Relaxed point defects in ThSnCl6 (P-6)

Each is one defect in a periodic cell, named by the atoms that it adds and removes. Nearby atoms may have rearranged, and its site needn't be the most stable one. Unless it was free, the lattice is the bulk crystal's, which may come from another functional.

S in place of one Cl atom (Cl35SSn6Th6, charge -1), loosely relaxed in r2SCAN+rVV10:
48
Lattice="3.7081 -6.4226 8.6464 -7.4162 0 8.6464 -3.7081 -6.4226 -8.6464" pbc="T T T"
Cl -6.283 -6.01 -4.354
Cl -2.8 -8.893 -4.321
Cl -2.044 -4.403 -4.312
Cl -5.498 -8.292 -2.164
Cl -1.179 -7.062 -2.162
Cl -4.414 -3.88 -2.127
Cl -2.778 -8.907 0.012
Cl -6.28 -5.997 0.016
Cl -1.988 -4.41 -0.013
Th -3.68 -2.145 0.005
Sn -7.714 -4.276 1.893
Cl -1.174 -7.033 2.148
Sn -0.03 -4.306 2.055
Cl -4.394 -3.883 2.137
Cl -1.753 -1.867 2.122
Cl -0.711 -10.341 2.209
Cl -5.519 -8.298 2.18
Cl -8.616 -7.088 2.168
Sn -3.628 -10.717 2.308
Cl -5.751 -10.831 4.336
Cl -2.793 -8.853 4.304
Th -7.426 -8.566 4.327
Cl -6.296 -5.999 4.334
Cl 1.095 -5.966 4.341
Cl -2.002 -4.392 4.304
Th -3.686 -2.147 4.284
Th -0.03 -8.546 4.37
Cl -6.472 -2.45 4.356
Sn -7.331 -4.298 6.3
Cl -8.138 -10.352 6.463
Cl -5.501 -8.273 6.47
Cl 1.919 -8.274 6.487
Cl -1.203 -7.028 6.515
Sn 0.024 -4.261 6.495
Cl -4.389 -3.949 6.465
Cl -4.864 -0.66 6.492
Sn -3.996 -10.714 6.773
Cl -6.268 -5.987 8.636
Cl -6.475 -2.496 8.621
S -5.756 -10.859 8.651
Cl -2.824 -8.858 8.657
Th -7.386 -8.587 8.659
Cl 1.127 -5.969 8.657
Cl -2.011 -4.387 8.651
Th -3.687 -2.169 8.653
Cl -1.182 -7.043 10.801
Cl -4.419 -3.938 10.806
Cl -5.508 -8.252 10.861

S in place of one Cl atom (Cl35SSn6Th6, charge +1), loosely relaxed in r2SCAN+rVV10:
48
Lattice="3.7081 -6.4226 8.6464 -7.4162 0 8.6464 -3.7081 -6.4226 -8.6464" pbc="T T T"
Cl -2.199 -4.349 -4.408
Cl -2.853 -8.822 -4.289
Cl -6.227 -6.026 -4.302
Cl -5.535 -8.314 -2.088
Cl -1.246 -6.999 -2.15
Cl -4.394 -3.966 -2.082
Th -7.458 -8.509 0.038
Cl -6.332 -5.95 0.013
Cl -2.729 -8.969 0.096
Cl -2.026 -4.395 0.083
Th -3.788 -2.182 0.067
Cl -0.064 -11.055 1.212
Sn -4.038 -10.787 2.039
Sn -7.508 -4.21 2.124
Cl -5.498 -8.267 2.163
Cl -1.136 -7.124 2.215
Cl -8.628 -7.01 2.181
Sn -0.091 -4.15 2.201
Cl -4.441 -3.928 2.222
Cl -1.83 -1.844 2.198
Cl -2.573 -9.128 4.183
Cl -5.732 -10.81 4.313
Th -7.42 -8.507 4.337
Th 0.117 -8.422 4.449
Cl -6.335 -5.963 4.361
Cl 1.173 -5.879 4.401
Cl -2.022 -4.41 4.354
Cl -6.543 -2.454 4.404
Th -3.747 -2.194 4.382
Sn -3.45 -10.837 6.254
Cl -8.134 -10.294 6.474
Cl -5.496 -8.277 6.465
Cl -1.249 -7.088 6.487
Sn -7.359 -4.249 6.523
Sn 0.087 -4.198 6.471
Cl -4.455 -3.933 6.532
Cl -4.896 -0.606 6.485
Cl 1.903 -8.273 6.58
Th -7.379 -8.394 8.576
Cl -6.273 -5.871 8.64
S -5.785 -10.755 8.748
Cl -2.856 -8.9 8.686
Cl 0.96 -6.018 8.663
Cl -2.118 -4.441 8.68
Cl -6.554 -2.408 8.657
Cl -5.546 -8.238 10.85
Cl -4.461 -3.853 10.847
Cl -1.26 -7.079 10.891

S in place of one Cl atom (Cl35SSn6Th6, charge +3), loosely relaxed in r2SCAN+rVV10:
48
Lattice="3.7081 -6.4226 8.6464 -7.4162 0 8.6464 -3.7081 -6.4226 -8.6464" pbc="T T T"
Cl -2.113 -4.294 -4.516
Cl -6.192 -5.994 -4.347
Cl -2.852 -8.898 -4.202
Cl -1.203 -6.988 -2.214
Cl -4.385 -3.938 -2.123
Cl -5.579 -8.211 -1.992
Th -3.721 -2.148 0.031
Cl -2.652 -8.951 0.102
Cl -2.042 -4.427 0.051
Cl -6.425 -5.866 0.24
Cl 0.072 -11.02 1.304
Sn -4.037 -10.795 1.959
Cl -5.55 -8.337 2.134
Cl -8.726 -7.171 2.207
Cl -1.172 -7.067 2.212
Sn -7.189 -4.225 2.173
Cl -4.453 -4.009 2.196
Cl -1.84 -1.91 2.206
Sn -0.051 -4.256 2.367
Cl -6.468 -5.812 4.011
Cl -6.697 -2.556 4.017
Cl -2.623 -9.086 4.137
Cl -5.703 -10.86 4.298
Th -7.458 -8.605 4.306
Th 0.096 -8.413 4.428
Cl -2.023 -4.391 4.43
Th -3.681 -2.149 4.394
Cl 1.149 -5.868 4.481
Sn -3.511 -10.753 6.057
Cl -5.483 -8.135 6.335
Cl -4.53 -3.885 6.441
Cl -4.98 -0.636 6.409
Cl 1.927 -8.25 6.55
Cl -7.97 -10.315 6.578
Cl -1.289 -7.132 6.571
Sn 0.061 -4.182 6.566
Sn -7.535 -4.211 6.75
Th -7.334 -8.315 8.548
Cl -6.275 -5.808 8.61
Cl -2.159 -4.475 8.625
Cl 1.063 -6.003 8.669
Cl -6.618 -2.433 8.659
Th -3.838 -2.161 8.686
Cl -2.908 -8.979 8.896
S -5.529 -10.826 9.106
Cl -5.624 -8.115 10.81
Cl -1.19 -7.089 10.859
Cl -4.473 -3.964 10.858

S in place of one Cl atom (Cl35SSn6Th6, atomic moments summing to 0.8 μB), loosely relaxed in r2SCAN+rVV10:
48
Lattice="3.7081 -6.4226 8.6464 -7.4162 0 8.6464 -3.7081 -6.4226 -8.6464" pbc="T T T"
Cl -2.003 -4.4 -4.368
Cl -2.77 -8.911 -4.291
Cl -6.314 -5.984 -4.337
Cl -1.175 -7.04 -2.178
Cl -5.528 -8.259 -2.141
Cl -4.389 -3.909 -2.138
Cl -2.793 -8.887 -0.002
Th -0.019 -8.513 0.01
Cl -6.328 -5.913 0.025
Cl -1.969 -4.408 0.004
Th -3.638 -2.163 0.008
Sn -7.696 -4.284 1.912
Cl -5.528 -8.275 2.147
Sn -0.013 -4.289 2.089
Cl -4.393 -3.905 2.139
Cl -0.687 -10.341 2.169
Cl -8.627 -7.077 2.161
Cl -1.195 -7.037 2.178
Cl -1.756 -1.854 2.15
Sn -3.63 -10.732 2.286
Cl -5.711 -10.817 4.346
Cl -2.792 -8.903 4.324
Th -7.414 -8.561 4.319
Cl -6.319 -5.958 4.277
Cl -2 -4.377 4.331
Cl -6.503 -2.49 4.284
Th -3.691 -2.15 4.288
Th -0.021 -8.55 4.364
Cl 1.09 -5.982 4.362
Sn -7.33 -4.281 6.322
Cl -8.068 -10.35 6.514
Cl 1.929 -8.291 6.476
Cl -5.491 -8.244 6.474
Cl -1.214 -7.072 6.544
Sn 0.01 -4.283 6.518
Cl -4.414 -3.947 6.454
Cl -4.904 -0.661 6.479
Sn -3.959 -10.709 6.747
Cl 1.139 -5.977 8.645
Cl -2.018 -4.4 8.634
Cl -6.486 -2.494 8.638
S -5.734 -10.871 8.664
Cl -2.86 -8.948 8.673
Cl -6.28 -5.962 8.65
Th -3.705 -2.192 8.651
Cl -5.507 -8.253 10.833
Cl -1.191 -7.065 10.772
Cl -4.403 -3.942 10.818

S in place of one Cl atom (Cl35SSn6Th6, charge +2, atomic moments summing to 0.8 μB), loosely relaxed in r2SCAN+rVV10:
48
Lattice="3.7081 -6.4226 8.6464 -7.4162 0 8.6464 -3.7081 -6.4226 -8.6464" pbc="T T T"
Cl -2.164 -4.316 -4.458
Cl -2.842 -8.854 -4.258
Cl -6.228 -6.012 -4.329
Cl -1.232 -6.983 -2.176
Cl -5.548 -8.28 -2.075
Cl -4.39 -3.952 -2.121
Th -7.487 -8.528 0.021
Th -3.786 -2.174 0.049
Cl -2.708 -8.958 0.103
Cl -6.372 -5.94 0.067
Cl -2.039 -4.4 0.057
Cl 0.018 -11.098 1.193
Sn -4.04 -10.8 2.002
Cl -5.518 -8.298 2.143
Cl -1.171 -7.086 2.213
Cl -8.647 -7.046 2.198
Sn -7.288 -4.301 2.236
Cl -4.455 -4.003 2.208
Cl -1.862 -1.886 2.205
Sn -0.06 -4.2 2.317
Cl -2.6 -9.101 4.165
Cl -6.355 -5.918 4.243
Cl -5.722 -10.823 4.313
Th -7.422 -8.543 4.329
Cl -6.595 -2.519 4.252
Th 0.109 -8.407 4.426
Cl 1.172 -5.866 4.424
Cl -2.026 -4.412 4.393
Th -3.735 -2.181 4.382
Sn -3.469 -10.787 6.154
Cl -5.49 -8.203 6.432
Cl -4.945 -0.623 6.439
Cl -8.05 -10.291 6.538
Cl -1.259 -7.1 6.516
Sn 0.051 -4.194 6.525
Cl -4.49 -3.908 6.503
Cl 1.907 -8.253 6.564
Sn -7.467 -4.198 6.686
Th -7.377 -8.33 8.567
Cl -6.281 -5.824 8.638
Cl -2.127 -4.455 8.646
Cl -2.864 -8.961 8.748
Cl 1 -6.012 8.671
Cl -6.582 -2.396 8.671
S -5.667 -10.743 8.88
Cl -5.605 -8.196 10.816
Cl -4.462 -3.88 10.843
Cl -1.251 -7.097 10.868
